Relaxed structures: P-3m1 MgO2H2(0001) on F-43m BeTe(111)B

7 cells of MgO2H2(0001) on 4 of BeTe(111)B, with [41-50] along [10-1]; the film is strained by −3.3% and −3.3% in the plane and +1.3% along its normal. The learned potential PET-MAD placed the film on the substrate, for up to three pairs of terminations. DFT then relaxed up to 6 Å on each side of the interface, with the rest of the substrate held and the rest of the film rigid, and the same atoms of each slab alone.

The interface (28 Be, 56 H, 28 Mg, 56 O and 28 Te atoms), relaxed in r2SCAN+rVV10:
196
Lattice="7.983 0 0 -3.9915 6.9135 0 0 0 53.76" pbc="T T F"
Te 0.004 0.136 6.943
Be 3.994 2.433 6.886
Te -1.877 3.388 6.941
Te 1.883 3.387 6.941
Be -2.108 5.694 6.886
Be 2.116 5.693 6.885
Te 0.005 6.91 7.001
Be -1.995 3.456 9.399
Be 2 3.457 9.399
Be -3.987 6.91 9.4
Be 0.004 6.913 9.499
Te 1.993 1.155 10.26
Te 5.999 1.155 10.261
Te 0.003 4.599 10.26
Te 3.996 4.608 10.252
Be 1.996 1.152 12.689
Be 5.987 1.152 12.689
Be 0 4.609 12.689
Be 3.991 4.609 12.689
Te 0 2.304 13.504
Te 3.991 2.304 13.504
Te -1.996 5.761 13.504
Te 1.996 5.761 13.504
Be 0 2.304 15.948
Be 3.991 2.304 15.948
Be -1.996 5.761 15.948
Be 1.996 5.761 15.948
Te 0 0 16.763
Te 3.991 0 16.763
Te -1.996 3.457 16.763
Te 1.996 3.457 16.763
Be 0 0 19.207
Be 3.991 0 19.207
Be -1.996 3.457 19.207
Be 1.996 3.457 19.207
Te 1.996 1.152 20.022
Te 5.987 1.152 20.022
Te 0 4.609 20.022
Te 3.991 4.609 20.022
Be 1.996 1.152 22.466
Be 5.987 1.152 22.466
Be 0 4.609 22.466
Be 3.991 4.609 22.466
Te -0.007 2.308 23.274
Te 3.988 2.301 23.277
Te -1.998 5.763 23.278
Te 1.997 5.764 23.277
Be -0.071 2.297 25.707
Be 4.02 2.26 25.713
Be -2.006 5.763 25.718
Be 2.006 5.82 25.712
Te 1.979 3.459 26.473
Te 0.004 0.028 26.581
Te 5.945 3.463 26.579
Te 0 6.89 26.583
H 0.618 1.778 28.807
H 4.046 3.127 28.817
H 1.166 5.423 28.814
H 3.262 0.108 28.885
H 5.919 1.135 28.924
Be 1.944 3.444 28.875
H -1.599 3.958 28.89
H 4.167 6.247 28.886
O 0.956 2.271 29.582
O 3.453 3.173 29.593
O 1.418 4.882 29.59
O 3.144 0.114 29.859
O 5.925 1.136 29.892
O -1.542 4.054 29.866
O 4.211 6.144 29.861
Mg 2.54 1.72 30.824
Mg 0.15 3.777 30.832
Mg 3.125 4.821 30.833
Mg -2.054 5.743 30.778
Mg -0.36 0.793 30.924
Mg 5.376 2.775 30.934
Mg 0.792 6.751 30.93
O 1.939 3.438 31.775
O 1.371 0.489 31.938
O 4.774 4.427 31.948
O -0.336 5.405 31.944
O 4.203 1.501 31.967
O -0.874 2.443 31.966
O 2.482 6.374 31.966
H 1.963 3.437 32.735
H 1.565 0.468 32.878
H 4.119 1.615 32.917
H -0.75 2.415 32.919
H 4.721 4.643 32.883
H -0.462 5.242 32.882
H 2.406 6.275 32.919
H 3.242 0.064 33.54
H 5.907 1.141 33.523
H 0.893 2.056 33.531
H 3.713 3.255 33.536
H -1.624 3.976 33.541
H 1.249 5.048 33.532
H 4.188 6.271 33.543
O 3.08 0.15 34.483
O 5.931 1.138 34.483
O 0.799 2.126 34.483
O 3.65 3.113 34.483
O -1.482 4.101 34.483
O 1.369 5.088 34.483
O 4.221 6.076 34.483
Mg -0.341 0.808 35.546
Mg 2.51 1.796 35.546
Mg 5.361 2.784 35.546
Mg 0.229 3.771 35.546
Mg 3.08 4.759 35.546
Mg -2.052 5.747 35.546
Mg 0.799 6.734 35.546
O 1.369 0.478 36.609
O 4.22 1.466 36.609
O -0.912 2.453 36.609
O 1.939 3.441 36.609
O 4.79 4.429 36.609
O -0.342 5.416 36.609
O 2.509 6.404 36.609
H 1.371 0.48 37.573
H 4.222 1.468 37.573
H -0.91 2.456 37.573
H 1.941 3.443 37.573
H 4.792 4.431 37.573
H -0.34 5.419 37.573
H 2.511 6.406 37.573
H 3.081 0.152 38.152
H 5.932 1.14 38.152
H 0.8 2.127 38.152
H 3.651 3.115 38.152
H -1.481 4.103 38.152
H 1.37 5.09 38.152
H 4.221 6.078 38.152
O 3.08 0.15 39.115
O 5.931 1.138 39.115
O 0.799 2.126 39.115
O 3.65 3.113 39.115
O -1.482 4.101 39.115
O 1.369 5.088 39.115
O 4.221 6.076 39.115
Mg -0.341 0.808 40.179
Mg 2.51 1.796 40.179
Mg 5.361 2.784 40.179
Mg 0.229 3.771 40.179
Mg 3.08 4.759 40.179
Mg -2.052 5.747 40.179
Mg 0.799 6.734 40.179
O 1.369 0.478 41.242
O 4.22 1.466 41.242
O -0.912 2.453 41.242
O 1.939 3.441 41.242
O 4.79 4.429 41.242
O -0.342 5.416 41.242
O 2.509 6.404 41.242
H 1.371 0.48 42.206
H 4.222 1.468 42.206
H -0.91 2.456 42.206
H 1.941 3.443 42.206
H 4.792 4.431 42.206
H -0.34 5.419 42.206
H 2.511 6.406 42.206
H 3.089 0.158 42.827
H 5.94 1.146 42.827
H 0.808 2.133 42.827
H 3.659 3.121 42.827
H -1.473 4.109 42.827
H 1.378 5.096 42.827
H 4.229 6.084 42.827
O 3.091 0.158 43.784
O 5.942 1.146 43.784
O 0.81 2.134 43.784
O 3.661 3.121 43.784
O -1.471 4.109 43.784
O 1.38 5.097 43.784
O 4.231 6.084 43.784
Mg -0.332 0.815 44.857
Mg 2.519 1.803 44.857
Mg 5.37 2.791 44.857
Mg 0.239 3.778 44.857
Mg 3.09 4.766 44.857
Mg -2.042 5.753 44.857
Mg 0.809 6.741 44.857
O 1.379 0.485 45.908
O 4.23 1.473 45.908
O -0.902 2.46 45.908
O 1.949 3.448 45.908
O 4.8 4.436 45.908
O -0.332 5.423 45.908
O 2.519 6.411 45.908
H 1.39 0.492 46.862
H 4.241 1.48 46.862
H -0.891 2.467 46.862
H 1.96 3.455 46.862
H 4.812 4.443 46.862
H -0.32 5.43 46.862
H 2.531 6.418 46.862

The strained slab of P-3m1 MgO2H2(0001) alone (56 H, 28 Mg and 56 O atoms), relaxed in r2SCAN+rVV10:
140
Lattice="7.983 0 0 -3.9915 6.9135 0 0 0 32" pbc="T T F"
H 3.079 0.145 6.99
H 5.93 1.133 6.99
H 0.798 2.12 6.99
H 3.649 3.108 6.99
H -1.482 4.096 6.99
H 1.369 5.083 6.99
H 4.22 6.071 6.99
O 3.075 0.149 7.944
O 5.926 1.136 7.944
O 0.794 2.124 7.944
O 3.645 3.112 7.944
O -1.487 4.099 7.944
O 1.364 5.087 7.944
O 4.215 6.074 7.944
Mg -0.346 0.807 9.001
Mg 2.505 1.795 9.001
Mg 5.356 2.782 9.001
Mg 0.224 3.77 9.001
Mg 3.075 4.758 9.001
Mg -2.057 5.745 9.001
Mg 0.794 6.733 9.001
O 1.364 0.478 10.069
O 4.215 1.465 10.069
O -0.916 2.453 10.069
O 1.935 3.441 10.069
O 4.786 4.428 10.069
O -0.346 5.416 10.069
O 2.505 6.404 10.069
H 1.363 0.479 11.028
H 4.214 1.467 11.028
H -0.918 2.454 11.028
H 1.933 3.442 11.028
H 4.785 4.429 11.028
H -0.347 5.417 11.028
H 2.504 6.405 11.028
H 3.072 0.15 11.661
H 5.923 1.138 11.661
H 0.791 2.126 11.661
H 3.642 3.113 11.661
H -1.49 4.101 11.661
H 1.361 5.088 11.661
H 4.213 6.076 11.661
O 3.071 0.151 12.62
O 5.922 1.138 12.62
O 0.79 2.126 12.62
O 3.641 3.114 12.62
O -1.49 4.101 12.62
O 1.36 5.089 12.62
O 4.212 6.077 12.62
Mg -0.35 0.809 13.684
Mg 2.501 1.797 13.684
Mg 5.352 2.784 13.684
Mg 0.22 3.772 13.684
Mg 3.071 4.76 13.684
Mg -2.061 5.747 13.684
Mg 0.79 6.735 13.684
O 1.36 0.478 14.747
O 4.211 1.466 14.747
O -0.921 2.454 14.747
O 1.93 3.441 14.747
O 4.781 4.429 14.747
O -0.351 5.417 14.747
O 2.501 6.404 14.747
H 1.362 0.481 15.71
H 4.213 1.468 15.71
H -0.919 2.456 15.71
H 1.932 3.444 15.71
H 4.783 4.431 15.71
H -0.349 5.419 15.71
H 2.502 6.407 15.71
H 3.072 0.152 16.29
H 5.923 1.14 16.29
H 0.791 2.128 16.29
H 3.642 3.115 16.29
H -1.49 4.103 16.29
H 1.361 5.091 16.29
H 4.213 6.078 16.29
O 3.071 0.151 17.253
O 5.922 1.138 17.253
O 0.79 2.126 17.253
O 3.641 3.114 17.253
O -1.49 4.101 17.253
O 1.36 5.089 17.253
O 4.212 6.077 17.253
Mg -0.35 0.809 18.317
Mg 2.501 1.797 18.317
Mg 5.352 2.784 18.317
Mg 0.22 3.772 18.317
Mg 3.071 4.76 18.317
Mg -2.061 5.747 18.317
Mg 0.79 6.735 18.317
O 1.36 0.478 19.38
O 4.211 1.466 19.38
O -0.921 2.454 19.38
O 1.93 3.441 19.38
O 4.781 4.429 19.38
O -0.351 5.417 19.38
O 2.501 6.404 19.38
H 1.362 0.481 20.343
H 4.213 1.468 20.343
H -0.919 2.456 20.343
H 1.932 3.444 20.343
H 4.783 4.431 20.343
H -0.349 5.419 20.343
H 2.502 6.407 20.343
H 3.08 0.158 20.964
H 5.931 1.146 20.964
H 0.799 2.134 20.964
H 3.65 3.121 20.964
H -1.482 4.109 20.964
H 1.369 5.096 20.964
H 4.22 6.084 20.964
O 3.082 0.159 21.922
O 5.933 1.146 21.922
O 0.801 2.134 21.922
O 3.652 3.122 21.922
O -1.48 4.109 21.922
O 1.371 5.097 21.922
O 4.222 6.085 21.922
Mg -0.341 0.816 22.994
Mg 2.51 1.803 22.994
Mg 5.361 2.791 22.994
Mg 0.23 3.779 22.994
Mg 3.081 4.766 22.994
Mg -2.051 5.754 22.994
Mg 0.8 6.742 22.994
O 1.37 0.485 24.046
O 4.221 1.473 24.046
O -0.911 2.461 24.046
O 1.94 3.448 24.046
O 4.791 4.436 24.046
O -0.341 5.424 24.046
O 2.51 6.411 24.046
H 1.381 0.493 24.999
H 4.232 1.48 24.999
H -0.9 2.468 24.999
H 1.951 3.456 24.999
H 4.803 4.443 24.999
H -0.329 5.431 24.999
H 2.522 6.418 24.999

The interface (28 Be, 56 H, 28 Mg, 56 O and 28 Te atoms), relaxed in r2SCAN+rVV10:
196
Lattice="7.983 0 0 -3.9915 6.9135 0 0 0 57.6" pbc="T T F"
Te 5.963 3.17 7.005
Be 5.987 3.401 9.214
Be 1.998 3.535 10.052
Be 0.058 6.884 10.07
Be 3.943 6.885 10.067
Te 2.001 1.167 10.253
Te -0.06 4.577 10.313
Te 4.057 4.577 10.319
Te 5.992 1.202 10.382
Be 1.995 1.154 12.845
Be -0.003 4.609 12.825
Be 3.993 4.609 12.828
Be 5.987 1.15 12.856
Te 0 2.304 13.618
Te 3.991 2.304 13.618
Te -1.996 5.761 13.618
Te 1.996 5.761 13.618
Be 0 2.304 16.062
Be 3.991 2.304 16.062
Be -1.996 5.761 16.062
Be 1.996 5.761 16.062
Te 0 0 16.877
Te 3.991 0 16.877
Te -1.996 3.457 16.877
Te 1.996 3.457 16.877
Be 0 0 19.321
Be 3.991 0 19.321
Be -1.996 3.457 19.321
Be 1.996 3.457 19.321
Te 1.996 1.152 20.136
Te 5.987 1.152 20.136
Te 0 4.609 20.136
Te 3.991 4.609 20.136
Be 1.996 1.152 22.58
Be 5.987 1.152 22.58
Be 0 4.609 22.58
Be 3.991 4.609 22.58
Te 0 2.304 23.395
Te 3.991 2.304 23.395
Te -1.996 5.761 23.395
Te 1.996 5.761 23.395
Be 0.003 2.285 25.84
Be 3.993 2.306 25.832
Be -2.013 5.774 25.839
Be 2.017 5.774 25.839
Te 0 0.003 26.63
Te -1.98 3.47 26.651
Te 1.98 3.471 26.653
Te 0 6.898 26.652
Be 0.006 0.004 29.046
Be 3.993 0.562 28.99
Be 2.481 3.19 28.992
Be 5.51 3.188 28.991
Te 1.957 1.147 30.036
Te 6.03 1.138 30.04
Te 3.992 4.659 30.044
H 2.13 0.052 32.624
H 4.962 1.048 32.63
H -0.172 1.924 32.597
H 2.644 2.951 32.615
H 5.41 3.956 32.595
H 0.406 5.013 32.586
H 3.205 5.93 32.614
O -0.189 1.975 33.55
O 5.491 3.962 33.547
O 0.381 4.965 33.539
O 2.086 0.011 33.577
O 4.931 1.01 33.583
O 2.651 2.975 33.57
O 3.217 5.947 33.567
Mg 6.646 0.677 34.631
Mg 1.516 1.657 34.633
Mg 4.362 2.651 34.634
Mg -0.769 3.636 34.561
Mg 2.08 4.625 34.619
Mg -3.051 5.608 34.612
Mg -0.195 6.602 34.625
O 0.373 0.34 35.692
O 3.225 1.332 35.7
O 6.085 2.332 35.68
O 0.93 3.311 35.669
O 3.791 4.298 35.689
O -1.335 5.271 35.666
O 1.512 6.269 35.692
H 0.43 0.253 36.646
H 6.191 2.427 36.629
H 0.837 3.333 36.624
H 3.714 4.276 36.645
H -1.326 5.191 36.623
H 1.484 6.349 36.648
H 3.259 1.33 36.659
H 4.996 1.114 37.284
H -0.148 1.886 37.284
H 2.575 2.947 37.28
H 5.414 3.983 37.281
H 0.411 5.003 37.279
H 3.187 5.94 37.277
H -1.841 6.897 37.279
O 2.085 0.017 38.236
O 4.936 1.005 38.236
O -0.196 1.992 38.236
O 2.655 2.98 38.236
O 5.506 3.968 38.236
O 0.374 4.955 38.236
O 3.225 5.943 38.236
Mg 6.647 0.675 39.3
Mg 1.515 1.663 39.3
Mg 4.366 2.651 39.3
Mg -0.766 3.638 39.3
Mg 2.085 4.626 39.3
Mg -3.047 5.614 39.3
Mg -0.196 6.601 39.3
O 0.374 0.345 40.363
O 3.225 1.333 40.363
O 6.076 2.32 40.363
O 0.944 3.308 40.363
O 3.795 4.296 40.363
O -1.337 5.283 40.363
O 1.514 6.271 40.363
H 0.376 0.347 41.326
H 3.227 1.335 41.326
H 6.078 2.323 41.326
H 0.946 3.31 41.326
H 3.797 4.298 41.326
H -1.335 5.286 41.326
H 1.516 6.273 41.326
H 2.086 0.019 41.906
H 4.937 1.007 41.906
H -0.195 1.994 41.906
H 2.656 2.982 41.906
H 5.507 3.969 41.906
H 0.375 4.957 41.906
H 3.226 5.945 41.906
O 2.085 0.017 42.869
O 4.936 1.005 42.869
O -0.196 1.992 42.869
O 2.655 2.98 42.869
O 5.506 3.968 42.869
O 0.374 4.955 42.869
O 3.225 5.943 42.869
Mg 6.647 0.675 43.933
Mg 1.515 1.663 43.933
Mg 4.366 2.651 43.933
Mg -0.766 3.638 43.933
Mg 2.085 4.626 43.933
Mg -3.047 5.614 43.933
Mg -0.196 6.601 43.933
O 0.374 0.345 44.996
O 3.225 1.333 44.996
O 6.076 2.32 44.996
O 0.944 3.308 44.996
O 3.795 4.296 44.996
O -1.337 5.283 44.996
O 1.514 6.271 44.996
H 0.376 0.347 45.959
H 3.227 1.335 45.959
H 6.078 2.323 45.959
H 0.946 3.31 45.959
H 3.797 4.298 45.959
H -1.335 5.286 45.959
H 1.516 6.273 45.959
H 2.094 0.025 46.58
H 4.945 1.012 46.58
H -0.187 2 46.58
H 2.664 2.988 46.58
H 5.515 3.975 46.58
H 0.383 4.963 46.58
H 3.234 5.951 46.58
O 2.096 0.025 47.538
O 4.947 1.013 47.538
O -0.185 2.001 47.538
O 2.666 2.988 47.538
O 5.517 3.976 47.538
O 0.385 4.963 47.538
O 3.236 5.951 47.538
Mg 6.656 0.682 48.61
Mg 1.524 1.67 48.61
Mg 4.375 2.658 48.61
Mg -0.757 3.645 48.61
Mg 2.094 4.633 48.61
Mg -3.037 5.62 48.61
Mg -0.186 6.608 48.61
O 0.383 0.352 49.662
O 3.235 1.34 49.662
O 6.086 2.327 49.662
O 0.954 3.315 49.662
O 3.805 4.303 49.662
O -1.327 5.29 49.662
O 1.524 6.278 49.662
H 0.395 0.359 50.615
H 3.246 1.347 50.615
H 6.097 2.334 50.615
H 0.965 3.322 50.615
H 3.816 4.31 50.615
H -1.316 5.297 50.615
H 1.536 6.285 50.615
